Relaxed structures from a DFT study of the reaction O-Hf(NEt2)3* + H2S → O-Hf(NEt2)2(SH)* + HNEt2 (co-reactant's ligand exchange; following O-H* + Hf(NEt2)4 → O-Hf(NEt2)3* + HNEt2; the grafted Hf is bonded to one O and one OH of the surface) on α-cristobalite SiO2(101) with 4.9 single silanols per nm²

They can include metastable forms and reference structures, such as a clean host or a free molecule. Learned potentials proposed many of the starting structures, and made any amorphous part.

A slab (C8H36HfN2O64SSi32), relaxed in r2SCAN+rVV10 with the first 40 atoms held:
144
Lattice="12.8567 0 0 -2.0524 12.6918 0 0 0 30" pbc="T T F"
H 7.08 2.814 6
H 3.353 5.987 6
H -0.375 9.16 6
H 8.755 12.333 6
H 1.73 0.184 6.474
H 10.859 3.357 6.474
H 7.132 6.53 6.474
H 3.405 9.703 6.474
O 5.86 1.102 7.332
O 2.133 4.275 7.332
O 11.262 7.448 7.332
O 7.535 10.621 7.332
Si 6.589 2.542 7.355
Si 2.862 5.715 7.355
Si -0.866 8.888 7.355
Si 8.264 12.061 7.355
Si 2.254 0.294 7.843
O 9.266 0.518 7.774
Si 11.383 3.467 7.843
O 5.539 3.691 7.774
Si 7.656 6.64 7.843
O 1.812 6.864 7.774
Si 3.929 9.813 7.843
O 10.942 10.037 7.774
O 0 2.816 7.898
O 9.129 5.989 7.898
O 5.402 9.162 7.898
O 1.675 12.335 7.898
Si 5.232 0.017 8.345
O 2.383 1.84 8.29
Si 1.505 3.19 8.345
O 11.512 5.013 8.29
Si 10.634 6.363 8.345
O 7.785 8.186 8.29
Si 6.907 9.536 8.345
O 4.058 11.358 8.29
O 7.806 2.577 8.414
O 4.078 5.75 8.414
O 0.351 8.923 8.414
O 9.48 12.096 8.414
Si 1.65 8.063 8.848
Si 9.107 1.719 8.855
O 10.407 2.676 8.865
Si 5.378 4.893 8.853
O 6.68 5.849 8.863
O 2.951 9.021 8.863
Si 10.781 11.237 8.856
O -0.776 12.196 8.863
O 5.214 0.659 9.828
O 1.512 3.842 9.816
O 10.654 7.009 9.822
O 6.931 10.187 9.821
O 1.462 7.442 10.325
O 8.932 1.151 10.361
O 5.2 4.326 10.355
O 10.601 10.661 10.354
O 9.189 5.36 11.24
O 5.442 8.547 11.221
Si 4.546 0.466 11.286
O 0.068 2.186 11.255
Si 0.837 3.612 11.256
Si 9.975 6.777 11.261
Si 6.251 9.947 11.258
O 1.692 11.755 11.307
O 3.572 1.702 11.641
O -0.194 4.815 11.578
O 8.957 7.987 11.585
O 5.24 11.164 11.594
Si 9.405 1.376 11.897
Si 5.669 4.566 11.888
Si 1.929 7.696 11.853
Si 11.073 10.872 11.893
O 3.401 7.09 12.131
O 2.053 9.271 12.149
O 10.871 0.772 12.174
O 7.132 3.944 12.158
O 5.804 6.139 12.233
O -0.322 10.252 12.161
O 9.505 2.942 12.268
O -1.67 12.442 12.254
O 5.752 0.484 12.376
Si 12.428 1.136 12.394
O 1.997 3.67 12.376
Si 8.68 4.324 12.384
O 11.128 6.8 12.396
Si 4.942 7.496 12.358
O 7.4 9.959 12.397
Si 1.233 10.643 12.407
Si -0.401 5.936 12.732
Si 8.731 9.101 12.742
Si 5.009 12.307 12.707
O 8.342 0.588 12.841
Si 3.325 2.837 12.782
O 4.605 3.826 12.85
O 0.87 6.931 12.811
O 9.995 10.103 12.829
O 8.917 5.012 13.844
O 5.157 8.19 13.819
O -0.178 1.803 13.86
O 1.574 11.187 13.87
O 4.657 11.574 14.147
H 0.736 1.787 14.182
O 2.952 2.202 14.217
H 9.823 4.968 14.18
O -0.736 5.216 14.155
H 6.058 8.166 14.171
O 8.389 8.371 14.157
H -0.32 4.366 14.334
H 8.752 7.491 14.304
H 4.979 10.67 14.292
H 2.515 8.334 14.635
H 3.678 1.907 14.819
H -0.778 10.611 14.961
H 6.282 1.407 15.214
H 10.742 11.665 15.432
Hf 2.615 11.499 15.521
H 2.027 0.216 15.575
C 2.183 8.239 15.669
H 6.461 10.181 15.737
H 1.886 7.202 15.831
H 1.296 8.865 15.809
C -1.221 11.152 15.798
S 5.268 1.181 16.07
H 4.156 7.969 16.438
N 3.698 10.025 16.401
C -0.222 12.163 16.356
H -1.529 10.421 16.544
C 3.306 8.642 16.606
H 6.163 8.751 16.735
C 6.188 9.842 16.74
N 1.054 11.588 16.791
H 1.383 0.026 17.193
C 4.854 10.434 17.194
H 4.933 11.53 17.17
H 6.991 10.151 17.412
H 2.996 8.499 17.655
H 0.321 9.28 18.118
C 1.138 11.287 18.214
H 4.686 10.169 18.251
H 2.169 10.989 18.433
H -0.849 10.5 18.637
C 0.195 10.192 18.704
H 0.952 12.205 18.791
H 0.404 9.961 19.751

A slab (C8H36HfN2O64SSi32), relaxed in r2SCAN+rVV10 with the first 40 atoms held:
144
Lattice="12.8567 0 0 -2.0524 12.6918 0 0 0 30" pbc="T T F"
H 7.08 2.814 6
H 3.353 5.987 6
H -0.375 9.16 6
H 8.755 12.333 6
H 1.73 0.184 6.474
H 10.859 3.357 6.474
H 7.132 6.53 6.474
H 3.405 9.703 6.474
O 5.86 1.102 7.332
O 2.133 4.275 7.332
O 11.262 7.448 7.332
O 7.535 10.621 7.332
Si 6.589 2.542 7.355
Si 2.862 5.715 7.355
Si -0.866 8.888 7.355
Si 8.264 12.061 7.355
Si 2.254 0.294 7.843
O 9.266 0.518 7.774
Si 11.383 3.467 7.843
O 5.539 3.691 7.774
Si 7.656 6.64 7.843
O 1.812 6.864 7.774
Si 3.929 9.813 7.843
O 10.942 10.037 7.774
O 0 2.816 7.898
O 9.129 5.989 7.898
O 5.402 9.162 7.898
O 1.675 12.335 7.898
Si 5.232 0.017 8.345
O 2.383 1.84 8.29
Si 1.505 3.19 8.345
O 11.512 5.013 8.29
Si 10.634 6.363 8.345
O 7.785 8.186 8.29
Si 6.907 9.536 8.345
O 4.058 11.358 8.29
O 7.806 2.577 8.414
O 4.078 5.75 8.414
O 0.351 8.923 8.414
O 9.48 12.096 8.414
Si 1.651 8.063 8.848
Si 9.107 1.719 8.855
O 10.407 2.676 8.864
Si 5.379 4.893 8.853
O 6.68 5.85 8.862
O 2.951 9.022 8.863
Si 10.781 11.237 8.855
O -0.776 12.196 8.862
O 5.214 0.661 9.828
O 1.51 3.838 9.819
O 10.651 7.01 9.822
O 6.932 10.19 9.819
O 1.468 7.442 10.326
O 8.929 1.149 10.36
O 5.202 4.328 10.356
O 10.601 10.66 10.353
O 9.185 5.365 11.245
O 5.433 8.557 11.218
Si 4.54 0.473 11.284
O 0.055 2.194 11.263
Si 0.834 3.616 11.261
Si 9.971 6.781 11.261
Si 6.245 9.955 11.251
O 1.679 11.767 11.302
O 3.573 1.715 11.635
O -0.19 4.827 11.579
O 8.953 7.993 11.584
O 5.235 11.175 11.579
Si 9.398 1.375 11.897
Si 5.668 4.575 11.889
Si 1.929 7.706 11.855
Si 11.07 10.875 11.892
O 3.4 7.104 12.149
O 2.051 9.283 12.139
O 10.863 0.77 12.179
O 7.129 3.952 12.167
O 5.803 6.15 12.227
O -0.327 10.257 12.166
O -1.675 12.446 12.248
O 9.499 2.942 12.262
O 5.741 0.486 12.378
Si 12.419 1.137 12.397
O 1.99 3.668 12.384
Si 8.678 4.326 12.389
O 11.125 6.808 12.396
Si 4.943 7.507 12.36
O 7.393 9.969 12.391
Si 1.229 10.652 12.404
Si -0.402 5.948 12.732
Si 8.723 9.11 12.737
Si 5 12.309 12.702
O 8.332 0.591 12.841
Si 3.326 2.844 12.783
O 4.598 3.843 12.849
O 0.867 6.946 12.813
O 9.989 10.108 12.826
O 8.924 5.005 13.85
O 5.184 8.203 13.819
O -0.189 1.794 13.867
O 1.575 11.196 13.865
O 4.65 11.556 14.132
H 0.722 1.771 14.195
O 2.971 2.2 14.219
H 9.832 4.963 14.18
O -0.738 5.232 14.157
H 6.091 8.154 14.154
O 8.366 8.385 14.153
H 8.767 7.528 14.331
H 4.989 10.656 14.256
H -0.298 4.399 14.355
H 2.488 8.349 14.665
H 3.704 1.914 14.814
H -0.777 10.52 14.937
H 6.342 1.367 15.264
H 10.711 11.559 15.351
H 1.974 0.162 15.453
Hf 2.597 11.512 15.529
C 2.159 8.25 15.701
C -1.242 11.087 15.746
H 1.271 8.874 15.844
H 1.865 7.213 15.864
S 5.294 1.174 16.087
C -0.276 12.147 16.267
N 3.672 10.045 16.428
H 4.15 8.009 16.466
H 5.751 9.729 16.513
H -1.538 10.382 16.522
C 3.281 8.66 16.639
H 5.237 11.404 16.7
N 1.004 11.623 16.756
C 4.984 10.374 16.979
H 1.302 0.041 17.067
H 2.968 8.496 17.681
H 0.26 9.374 18.176
C 1.057 11.39 18.194
H 2.084 11.113 18.448
C 5.088 10.247 18.495
H -0.932 10.605 18.618
C 0.114 10.311 18.717
H 0.849 12.333 18.722
H 4.897 9.226 18.825
H 6.088 10.526 18.83
H 4.369 10.907 18.985
H 0.307 10.131 19.777

A slab (C8H36HfN2O64SSi32), relaxed in r2SCAN+rVV10 with the first 40 atoms held:
144
Lattice="12.8567 0 0 -2.0524 12.6918 0 0 0 30" pbc="T T F"
H 7.08 2.814 6
H 3.353 5.987 6
H -0.375 9.16 6
H 8.755 12.333 6
H 1.73 0.184 6.474
H 10.859 3.357 6.474
H 7.132 6.53 6.474
H 3.405 9.703 6.474
O 5.86 1.102 7.332
O 2.133 4.275 7.332
O 11.262 7.448 7.332
O 7.535 10.621 7.332
Si 6.589 2.542 7.355
Si 2.862 5.715 7.355
Si -0.866 8.888 7.355
Si 8.264 12.061 7.355
Si 2.254 0.294 7.843
O 9.266 0.518 7.774
Si 11.383 3.467 7.843
O 5.539 3.691 7.774
Si 7.656 6.64 7.843
O 1.812 6.864 7.774
Si 3.929 9.813 7.843
O 10.942 10.037 7.774
O 0 2.816 7.898
O 9.129 5.989 7.898
O 5.402 9.162 7.898
O 1.675 12.335 7.898
Si 5.232 0.017 8.345
O 2.383 1.84 8.29
Si 1.505 3.19 8.345
O 11.512 5.013 8.29
Si 10.634 6.363 8.345
O 7.785 8.186 8.29
Si 6.907 9.536 8.345
O 4.058 11.358 8.29
O 7.806 2.577 8.414
O 4.078 5.75 8.414
O 0.351 8.923 8.414
O 9.48 12.096 8.414
Si 1.65 8.063 8.847
Si 9.107 1.719 8.854
O 10.407 2.677 8.865
Si 5.379 4.893 8.853
O 6.68 5.85 8.863
O 2.951 9.022 8.863
Si 10.781 11.237 8.855
O -0.776 12.196 8.863
O 5.213 0.662 9.828
O 1.51 3.845 9.815
O 10.649 7.01 9.822
O 6.93 10.191 9.819
O 1.465 7.439 10.324
O 8.935 1.146 10.359
O 5.202 4.328 10.357
O 10.603 10.66 10.353
O 9.181 5.371 11.249
O 5.44 8.552 11.218
Si 4.542 0.472 11.285
O 0.06 2.197 11.259
Si 0.833 3.621 11.256
Si 9.971 6.786 11.263
Si 6.247 9.954 11.254
O 1.684 11.763 11.304
O 3.571 1.71 11.639
O -0.195 4.827 11.576
O 8.957 8 11.588
O 5.235 11.17 11.589
Si 9.405 1.377 11.895
Si 5.668 4.571 11.891
Si 1.93 7.7 11.852
Si 11.075 10.879 11.891
O 3.401 7.097 12.14
O 2.053 9.276 12.138
O 10.87 0.775 12.184
O 7.13 3.949 12.169
O 5.802 6.145 12.232
O -0.323 10.257 12.166
O -1.667 12.45 12.244
O 9.503 2.945 12.254
O 5.746 0.488 12.377
Si 12.428 1.141 12.397
O 1.994 3.68 12.373
Si 8.679 4.326 12.389
O 11.125 6.811 12.397
Si 4.943 7.503 12.358
O 7.395 9.971 12.394
Si 1.233 10.648 12.404
Si -0.404 5.947 12.731
Si 8.728 9.117 12.741
Si 5.005 12.312 12.705
O 8.338 0.593 12.838
Si 3.321 2.846 12.779
O 0.87 6.94 12.812
O 9.993 10.117 12.83
O 4.602 3.833 12.851
O 5.17 8.202 13.815
O -0.17 1.798 13.865
O 8.926 4.995 13.854
O 1.587 11.184 13.864
O 4.657 11.576 14.144
H 0.749 1.798 14.174
O 2.942 2.211 14.213
H 9.837 4.959 14.178
O -0.743 5.229 14.154
H 6.074 8.175 14.159
O 8.375 8.398 14.16
H 8.786 7.548 14.349
H 4.997 10.679 14.289
H -0.302 4.397 14.354
H 2.396 8.462 14.662
H 3.664 1.912 14.819
H -0.884 10.539 15.072
H 6.242 1.419 15.174
H 2.102 0.124 15.418
Hf 2.613 11.499 15.527
H 10.703 11.698 15.496
C 2.173 8.254 15.711
H 1.946 7.191 15.793
H 6.442 10.245 15.793
C -1.264 11.184 15.867
H 1.277 8.816 15.991
S 5.256 1.19 16.061
H 4.215 8.007 16.287
C -0.195 12.19 16.283
N 3.687 10.041 16.438
C 3.362 8.632 16.575
H -1.568 10.55 16.702
H 6.185 8.818 16.806
C 6.177 9.909 16.799
N 1.033 11.556 16.77
H 1.459 0.182 17.044
C 4.827 10.468 17.246
H 4.88 11.565 17.23
H 6.969 10.249 17.469
H 3.148 8.405 17.633
C 0.947 11.087 18.146
H 4.654 10.189 18.297
H 1.682 10.288 18.286
H -0.04 10.641 18.329
H 2.558 0.326 19.044
H 2.217 12.59 19.042
C 1.208 12.192 19.166
H 1.107 11.812 20.185

A slab (C8H36HfN2O64SSi32), relaxed in r2SCAN+rVV10 with the first 40 atoms held:
144
Lattice="12.8567 0 0 -2.0524 12.6918 0 0 0 30" pbc="T T F"
H 7.08 2.814 6
H 3.353 5.987 6
H -0.375 9.16 6
H 8.755 12.333 6
H 1.73 0.184 6.474
H 10.859 3.357 6.474
H 7.132 6.53 6.474
H 3.405 9.703 6.474
O 5.86 1.102 7.332
O 2.133 4.275 7.332
O 11.262 7.448 7.332
O 7.535 10.621 7.332
Si 6.589 2.542 7.355
Si 2.862 5.715 7.355
Si -0.866 8.888 7.355
Si 8.264 12.061 7.355
Si 2.254 0.294 7.843
O 9.266 0.518 7.774
Si 11.383 3.467 7.843
O 5.539 3.691 7.774
Si 7.656 6.64 7.843
O 1.812 6.864 7.774
Si 3.929 9.813 7.843
O 10.942 10.037 7.774
O 0 2.816 7.898
O 9.129 5.989 7.898
O 5.402 9.162 7.898
O 1.675 12.335 7.898
Si 5.232 0.017 8.345
O 2.383 1.84 8.29
Si 1.505 3.19 8.345
O 11.512 5.013 8.29
Si 10.634 6.363 8.345
O 7.785 8.186 8.29
Si 6.907 9.536 8.345
O 4.058 11.358 8.29
O 7.806 2.577 8.414
O 4.078 5.75 8.414
O 0.351 8.923 8.414
O 9.48 12.096 8.414
Si 9.107 1.719 8.852
O 10.406 2.677 8.865
Si 5.378 4.892 8.853
O 6.679 5.85 8.863
Si 1.652 8.063 8.85
O 2.952 9.022 8.863
Si 10.781 11.238 8.854
O -0.777 12.196 8.863
O 5.219 0.696 9.806
O 1.522 3.829 9.825
O 10.644 6.998 9.828
O 6.908 10.19 9.823
O 1.478 7.452 10.335
O 8.936 1.135 10.353
O 5.201 4.314 10.351
O 10.6 10.658 10.352
Si 4.529 0.466 11.244
O 5.475 8.525 11.248
O 1.697 11.743 11.211
O 0.04 2.201 11.258
Si 0.843 3.609 11.267
O 9.172 5.371 11.275
Si 9.974 6.778 11.275
Si 6.255 9.94 11.272
O 3.543 1.68 11.623
O -0.163 4.835 11.582
O 8.972 8 11.604
O 5.222 11.128 11.65
Si 9.407 1.365 11.886
Si 5.66 4.539 11.888
Si 1.941 7.715 11.865
Si 11.088 10.882 11.884
O -0.305 10.269 12.146
O 10.868 0.76 12.184
O 9.507 2.933 12.243
O 7.124 3.916 12.166
O 5.794 6.108 12.241
O 3.409 7.109 12.162
O 2.066 9.293 12.152
O -1.659 12.454 12.232
O 5.738 0.481 12.325
Si 12.424 1.137 12.394
O 1.985 3.631 12.409
Si 8.67 4.305 12.396
O 11.134 6.799 12.404
Si 4.96 7.48 12.384
O 7.423 9.984 12.39
Si 1.249 10.674 12.36
Si -0.386 5.95 12.738
Si 8.749 9.128 12.747
Si 4.99 12.32 12.707
O 8.334 0.585 12.826
Si 3.318 2.79 12.796
O 4.592 3.793 12.838
O 0.877 6.957 12.822
O 10.023 10.116 12.837
O 1.615 11.309 13.779
O -0.171 1.786 13.864
O 8.902 4.94 13.878
O 5.207 8.15 13.85
H 0.747 1.77 14.175
O 2.999 2.123 14.224
H 9.815 4.924 14.196
O -0.719 5.227 14.161
H 6.126 8.154 14.155
O 8.376 8.431 14.173
O 4.58 11.705 14.19
H 6.167 1.598 14.258
H -0.272 4.398 14.358
H 8.858 7.64 14.432
H 4.962 10.864 14.477
H 2.687 8.666 14.568
H 3.715 1.692 14.798
C 6.027 1.884 15.3
H 5.706 2.934 15.261
H 8.11 2.39 15.471
Hf 2.489 11.738 15.493
H 2.131 7.376 15.629
C 2.289 8.453 15.562
H 1.317 8.941 15.667
N 4.924 1.084 15.868
C 7.366 1.808 16.022
H -0.335 12.162 15.958
H 7.726 0.779 16.083
H 6.326 10.79 16.095
H 4.199 8.348 16.507
N 3.544 10.349 16.525
C 3.271 8.92 16.62
H 6.08 9.259 16.947
S 0.451 11.533 16.854
H 7.308 2.218 17.03
H 4.575 2.798 17.03
C 6.009 10.343 17.041
H 3.291 1.597 17.093
C 4.377 1.72 17.095
C 4.602 10.792 17.433
H 4.588 11.886 17.485
H 2.879 8.696 17.625
H 6.731 10.656 17.798
C 4.91 1.185 18.418
H 4.645 0.133 18.544
H 5.993 1.283 18.497
H 4.377 10.44 18.451
H 4.459 1.735 19.247
